Relaxed structures: P4/mmm MnGa(001) on Fm-3m CaS(100)

2 cells of MnGa(001) on 1 of CaS(100), with [1-10] along [011]; the film is strained by +2.8% and +2.8% in the plane and −3.0% along its normal. The learned potential PET-MAD placed the film on the substrate, for up to three pairs of terminations. DFT then relaxed up to 6 Å on each side of the interface, with the rest of the substrate held and the rest of the film rigid, and the same atoms of each slab alone.

The interface (7 Ca, 8 Ga, 8 Mn and 7 S atoms), relaxed in r2SCAN+rVV10:
30
Lattice="4.0193 0 0 0 4.0193 0 0 0 44.8" pbc="T T F"
S 2.013 2.008 6.573
Ca 0.003 4.017 6.654
Ca 2.012 2.009 9.413
S 0.001 4.019 9.447
Ca 0 0 12.27
S 2.01 2.01 12.27
S 0 0 15.112
Ca 2.01 2.01 15.112
Ca 0 0 17.954
S 2.01 2.01 17.954
S 4.019 4.013 20.733
Ca 2.009 2.003 20.759
Ca 4.018 4.008 23.466
S 2.009 2.001 23.631
Mn 4.016 1.981 26.084
Mn 2.009 3.991 26.084
Ga 2.007 1.982 27.768
Ga 4.018 3.991 27.759
Mn 4.017 1.982 29.544
Mn 2.008 3.992 29.544
Ga 2.008 1.982 31.321
Ga 4.018 3.992 31.321
Mn 4.018 1.982 33.087
Mn 2.008 3.992 33.087
Ga 2.008 1.982 34.852
Ga 4.018 3.992 34.852
Mn 4.018 1.982 36.618
Mn 2.008 3.992 36.618
Ga 2.008 1.982 38.384
Ga 4.018 3.992 38.384

The strained slab of P4/mmm MnGa(001) alone (8 Ga and 8 Mn atoms), relaxed in r2SCAN+rVV10:
16
Lattice="4.0193 0 0 0 4.0193 0 0 0 25.6" pbc="T T F"
Mn 4.015 1.988 6.676
Mn 2.006 3.998 6.676
Ga 2.006 1.988 8.397
Ga 4.015 3.998 8.397
Mn 4.015 1.988 10.15
Mn 2.006 3.998 10.15
Ga 2.006 1.988 11.917
Ga 4.015 3.998 11.917
Mn 4.015 1.988 13.683
Mn 2.006 3.998 13.683
Ga 2.006 1.988 15.448
Ga 4.015 3.998 15.448
Mn 4.015 1.988 17.214
Mn 2.006 3.998 17.214
Ga 2.006 1.988 18.98
Ga 4.015 3.998 18.98

The interface (7 Ca, 8 Ga, 8 Mn and 7 S atoms), relaxed in r2SCAN+rVV10:
30
Lattice="4.0193 0 0 0 4.0193 0 0 0 46.08" pbc="T T F"
S 2.013 2.008 6.934
Ca 0.003 4.017 7.016
Ca 2.012 2.009 9.774
S 0.001 4.019 9.809
Ca 0 0 12.632
S 2.01 2.01 12.632
S 0 0 15.474
Ca 2.01 2.01 15.474
Ca 0 0 18.316
S 2.01 2.01 18.316
S 0.003 0.003 21.145
Ca 2.013 2.013 21.161
Ca 0.005 0.005 23.959
S 2.015 2.015 24.037
Ga 2.027 2.026 26.72
Ga 0.016 0.015 26.895
Mn 2.026 0.016 28.534
Mn 0.017 2.025 28.534
Ga 0.017 0.016 30.288
Ga 2.027 2.026 30.316
Mn 2.026 0.016 32.069
Mn 0.017 2.026 32.069
Ga 0.017 0.016 33.834
Ga 2.026 2.026 33.834
Mn 2.026 0.016 35.6
Mn 0.017 2.026 35.6
Ga 0.017 0.016 37.366
Ga 2.026 2.026 37.366
Mn 2.026 0.016 39.131
Mn 0.017 2.026 39.131

The strained slab of P4/mmm MnGa(001) alone (8 Ga and 8 Mn atoms), relaxed in r2SCAN+rVV10:
16
Lattice="4.0193 0 0 0 4.0193 0 0 0 25.6" pbc="T T F"
Ga 0.016 0.015 6.62
Ga 2.026 2.025 6.62
Mn 2.026 0.015 8.386
Mn 0.016 2.025 8.386
Ga 0.016 0.015 10.152
Ga 2.026 2.025 10.152
Mn 2.026 0.015 11.917
Mn 0.016 2.025 11.917
Ga 0.016 0.015 13.683
Ga 2.026 2.025 13.683
Mn 2.026 0.015 15.448
Mn 0.016 2.025 15.448
Ga 0.016 0.015 17.214
Ga 2.026 2.025 17.214
Mn 2.026 0.015 18.98
Mn 0.016 2.025 18.98
